Relaxed structures from a DFT study of an O vacancy holding one H in amorphous In-Ga-Zn oxide (In:Ga:Zn = 2:1:1)

They can include metastable forms and reference structures, such as a clean host or a free molecule. Learned potentials proposed many of the starting structures, and made any amorphous part.

A periodic cell (Ga18HIn36O98Zn18, charge +1), relaxed in r2SCAN:
171
Lattice="13.1901 0 0 0 13.1901 0 0 0 13.1901" pbc="T T T"
O 12.988 12.873 0.031
O 1.95 1.329 0.125
In 7.05 2.062 0.203
O 6.482 4.077 0.155
O 4.361 6.485 0.287
O 1.274 10.298 0.314
O 11.062 1.795 0.361
O 2.829 4.261 0.399
O 9.965 11.426 0.37
Ga 9.319 4.888 0.568
In 9.797 9.461 0.64
In 5.697 11.553 0.598
O 11.136 4.976 0.698
Zn 4.7 4.476 0.819
O 4.722 2.296 1.016
Zn 7.111 7.311 1.001
O 11.81 8.812 1.099
O 4.206 10.119 1.102
Ga 1.963 2.899 1.177
O 8.705 3.214 1.235
O 0.149 3.301 1.208
O 1.959 7.127 1.44
In 3.861 8.133 1.584
Zn 12.435 1.609 1.705
In 0.578 11.819 1.669
O 8.242 5.821 1.859
O 8.498 8.519 1.943
Zn 9.85 1.843 1.977
O 4.458 12.839 1.999
O 7.097 1.116 2.126
O 7.128 11.335 2.146
Ga 5.246 1.253 2.416
O 5.836 7.914 2.505
In 11.969 4.604 2.582
O 9.769 0.073 2.731
In 7.422 4.031 2.732
O 5.454 4.651 2.849
Zn 6.959 9.542 2.84
Ga 8.005 12.806 2.832
O 13.166 0.342 2.904
O 2.461 2.491 2.884
O 12.291 10.916 2.923
Ga 12.042 9.106 2.956
O 2.016 11.268 3.003
O 11.231 2.727 3.077
In 9.086 7.037 3.423
Ga 3.599 12.051 3.41
In 1.669 6.726 3.462
O 3.124 8.277 3.543
O 0.477 5 3.696
O 10.741 5.844 3.784
O 13.167 7.96 3.814
In 11.428 12.63 3.915
Zn 1.37 1.314 3.967
In 3.792 3.608 4.028
In 5.257 6.51 3.959
O 10.504 8.589 4.021
O 5.145 1.971 4.058
O 4.727 10.802 4.207
O 8.305 3.045 4.302
O 3.365 5.616 4.332
O 7.492 9.783 4.732
O 7.577 12.995 4.65
O 2.73 13.185 4.7
Zn 10.239 2.808 4.781
O 7.386 6.615 4.762
Zn 1.295 11.621 4.779
Ga 3.716 9.357 4.862
In 11.85 7.046 5.195
Zn 9.403 9.713 5.189
In 6.794 1.947 5.303
O 10.335 11.356 5.291
O 10.711 0.953 5.424
O 0.621 2.142 5.521
In 6.258 11.476 5.522
In 0.318 4.15 5.612
O 4.802 7.919 5.554
O 12.944 12.335 5.621
O 2.338 10.239 5.704
O 3.192 2.96 5.966
O 11.449 3.812 5.969
O 5.981 3.867 6.112
In 6.88 8.383 6.18
In 9.197 12.956 6.223
O 5.301 0.064 6.304
O 0.234 6.108 6.327
Zn 12.428 1.121 6.367
Zn 7.357 5.273 6.389
In 3.354 0.875 6.546
O 12.184 8.811 6.699
O 10.411 6.616 6.773
In 11.936 10.924 6.778
O 7.839 1.331 7.01
O 5.593 9.991 6.953
Ga 4.438 3.703 7.119
O 8.784 4.237 7.135
Ga 10.533 4.816 7.184
O 7.697 11.757 7.176
Zn 10.309 8.444 7.343
In 4.206 7.157 7.426
O 6.534 6.793 7.476
Zn 0.507 7.578 7.534
In 2.144 10.51 7.687
O 2.354 8.23 7.782
O 10.457 11.986 7.93
O 3.928 5.2 8.046
O 2.501 12.71 7.973
In 6.396 0.059 8.061
O 4.531 2.112 8.099
O 12.73 1.143 8.253
O 0.167 10.927 8.412
In 8.271 2.709 8.519
In 8.765 10.452 8.504
H 9.082 6.836 8.615
Zn 0.64 12.943 8.849
O 9.996 1.647 8.948
O 11.235 4.439 8.871
In 5.311 10.093 9.019
O 4.679 8.121 9.223
O 10.581 9.247 9.228
Zn 6.768 7.366 9.351
Ga 10.102 13.078 9.383
In 11.893 2.52 9.526
O 0.369 7.876 9.528
O 3.128 10.388 9.505
O 8.841 6.919 9.554
O 7.252 9.339 9.579
O 5.444 12.105 9.567
O 6.739 1.379 9.676
Zn 12.548 9.654 9.698
O 8.601 12.114 9.838
Ga 5.011 2.149 9.882
O 8.083 4.138 9.908
Zn 4.184 5.243 9.988
In 2.571 8.28 10.026
In 3.304 12.423 10.157
In 9.894 5.037 10.44
Ga 10.043 8.093 10.566
O 5.121 3.741 10.686
O 5.835 6.366 10.723
O 1.261 12.78 10.66
O 3.79 1.165 10.781
O 11.188 6.712 10.91
Ga 13.006 6.733 10.941
O 11.013 0.169 10.982
O 3.07 6.442 10.965
In 7.145 12.855 11.137
O 13.161 2.231 11.242
O 10.696 3.243 11.287
In 6.869 4.736 11.441
Zn 7.38 9.379 11.608
O 12.203 9.99 11.594
O 0.4 5.172 11.692
O 3.548 8.883 11.849
Ga 4.835 7.425 11.937
Ga 0.754 0.748 11.975
O 8.411 1.218 12.049
Ga 10.174 1.574 11.991
O 9.195 8.778 11.972
O 0.777 7.759 12.147
O 6.817 11.082 12.144
O 8.744 5.509 12.171
In 11.457 11.813 12.304
O 3.637 11.964 12.285
In 12.363 3.718 12.577
O 6.351 8.195 12.712
O 5.948 0.353 12.754
In 3.91 0.871 12.846
In 2.084 6.056 12.843
Ga 3.027 10.342 12.874
Ga 13.139 9.116 12.986

A periodic cell (Ga18HIn36O98Zn18, charge +1), relaxed in HSE06:
171
Lattice="13.1901 0 0 0 13.1901 0 0 0 13.1901" pbc="T T T"
O 13.023 12.853 0.026
O 1.97 1.352 0.1
O 6.463 4.049 0.083
In 7.047 2.061 0.198
O 4.364 6.503 0.285
O 1.289 10.293 0.337
O 11.037 1.737 0.374
O 2.83 4.276 0.402
O 9.994 11.389 0.399
Ga 9.297 4.873 0.566
In 9.815 9.434 0.637
In 5.706 11.557 0.605
O 11.117 4.947 0.697
Zn 4.711 4.474 0.805
O 4.726 2.281 1.014
Zn 7.102 7.316 1.004
O 11.816 8.815 1.115
O 4.227 10.103 1.074
Ga 1.964 2.908 1.165
O 8.673 3.215 1.25
O 0.147 3.299 1.194
O 1.98 7.12 1.438
In 3.858 8.136 1.591
Zn 12.42 1.631 1.725
In 0.58 11.82 1.683
O 8.242 5.811 1.868
O 8.509 8.506 1.94
Zn 9.831 1.831 1.973
O 4.479 12.833 2.02
O 7.112 1.093 2.103
O 7.126 11.33 2.149
Ga 5.272 1.247 2.408
O 5.826 7.913 2.508
In 11.948 4.618 2.575
O 9.77 0.064 2.758
In 7.436 4.035 2.767
O 5.48 4.65 2.845
Zn 6.977 9.536 2.84
Ga 8.009 12.794 2.835
O 13.159 0.346 2.909
O 2.455 2.51 2.874
O 12.307 10.915 2.935
Ga 12.042 9.108 2.968
O 2.023 11.306 3.01
O 11.209 2.75 3.063
In 1.663 6.73 3.443
In 9.085 7.037 3.421
Ga 3.603 12.073 3.43
O 3.107 8.29 3.538
O 0.447 5.026 3.685
O 10.742 5.869 3.776
O 13.163 7.957 3.82
In 5.259 6.506 3.947
In 11.437 12.624 3.921
Zn 1.377 1.332 3.976
O 5.181 1.988 4.037
In 3.801 3.6 4.008
O 10.498 8.591 4.023
O 4.714 10.817 4.234
O 8.293 3.03 4.318
O 3.375 5.61 4.274
O 7.573 12.983 4.649
O 2.741 0.013 4.72
O 7.489 9.773 4.737
Zn 10.239 2.791 4.782
O 7.379 6.616 4.752
Zn 1.307 11.63 4.795
Ga 3.702 9.363 4.857
In 11.845 7.057 5.197
Zn 9.403 9.728 5.184
In 6.787 1.943 5.328
O 10.349 11.361 5.298
O 10.718 0.943 5.427
O 0.598 2.185 5.504
O 4.783 7.914 5.546
In 6.261 11.476 5.523
In 0.273 4.173 5.59
O 12.944 12.329 5.632
O 2.344 10.245 5.724
O 3.219 2.941 5.93
O 11.426 3.824 5.966
O 5.986 3.849 6.144
In 6.857 8.381 6.165
In 9.201 12.95 6.204
O 5.335 0.074 6.331
O 0.213 6.109 6.331
Zn 12.441 1.128 6.368
Zn 7.343 5.271 6.407
In 3.39 0.871 6.562
O 12.185 8.829 6.704
O 10.426 6.613 6.78
In 11.934 10.935 6.794
O 5.611 9.989 6.947
O 7.862 1.322 7.01
Ga 4.417 3.707 7.108
O 7.712 11.747 7.149
O 8.778 4.245 7.156
Ga 10.525 4.818 7.195
In 4.193 7.169 7.415
Zn 10.334 8.43 7.38
O 6.529 6.809 7.464
Zn 0.503 7.579 7.543
In 2.132 10.52 7.697
O 2.35 8.234 7.787
O 10.452 11.983 7.938
O 3.91 5.219 8.013
O 2.512 12.711 7.968
In 6.452 0.022 8.073
O 4.47 2.131 8.097
O 12.74 1.165 8.257
O 0.168 10.932 8.416
In 8.287 2.7 8.517
In 8.758 10.44 8.483
H 9.072 6.819 8.63
Zn 0.662 12.966 8.843
O 11.219 4.418 8.879
O 9.996 1.641 8.983
In 5.312 10.093 9
O 4.675 8.128 9.198
Zn 6.756 7.379 9.342
O 10.581 9.242 9.256
Ga 10.08 13.066 9.389
In 11.889 2.515 9.532
O 3.139 10.392 9.489
O 6.727 1.377 9.65
O 8.832 6.908 9.563
O 0.383 7.882 9.553
O 7.244 9.35 9.579
O 5.445 12.093 9.552
Zn 12.547 9.661 9.72
O 8.544 12.134 9.785
Ga 5.005 2.146 9.854
O 8.102 4.111 9.916
Zn 4.157 5.253 9.967
In 2.587 8.28 10.01
In 3.317 12.419 10.156
In 9.895 5.018 10.455
O 5.125 3.754 10.613
Ga 10.034 8.073 10.57
O 1.29 12.808 10.649
O 5.82 6.374 10.716
O 3.823 1.149 10.782
O 11.187 6.696 10.894
O 10.97 0.131 10.999
O 3.048 6.447 10.957
Ga 13.005 6.734 10.955
In 7.14 12.862 11.143
O 13.137 2.215 11.249
O 10.704 3.236 11.308
In 6.858 4.738 11.398
Zn 7.39 9.399 11.612
O 12.225 10.018 11.619
O 0.4 5.17 11.697
O 3.54 8.883 11.832
Ga 4.84 7.435 11.94
Ga 0.767 0.749 11.976
O 8.399 1.223 12.044
Ga 10.168 1.565 11.992
O 9.205 8.773 11.977
O 8.734 5.487 12.167
O 0.742 7.739 12.19
O 6.836 11.102 12.162
In 11.463 11.821 12.34
O 3.631 11.965 12.283
In 12.371 3.721 12.572
O 6.363 8.192 12.697
O 5.947 0.35 12.758
In 3.919 0.869 12.838
In 2.088 6.061 12.839
Ga 3.032 10.341 12.869
Ga 13.146 9.126 13.002
